Relaxed crystal structures

NaNpO2(CO3) (Pmn21), relaxed in r2SCAN:
{"group": "Pmn2_1", "cell": {"a": 4.89, "b": 4.385, "c": 10.602}, "sites": [["Na", "2a", 0, 0.2786, 0], ["Np", "2a", 0, 0.7662, 0.2551], ["C", "2a", 0, 0.85, 0.7518], ["O", "2a", 0, 0.1387, 0.7801], ["O", "2a", 0, 0.742, 0.4267], ["O", "2a", 0, 0.7802, 0.0818], ["O", "4b", 0.2322, 0.723, 0.7382]]}

ThU2CO4 (R-3m), relaxed in r2SCAN:
{"group": "R-3m", "cell": {"a": 3.811, "c": 28.245}, "sites": [["Th", "3a", 0, 0, 0], ["U", "6c", 0, 0, 0.217], ["C", "3b", 0, 0, 0.5], ["O", "6c", 0, 0, 0.0897], ["O", "6c", 0, 0, 0.3033]]}
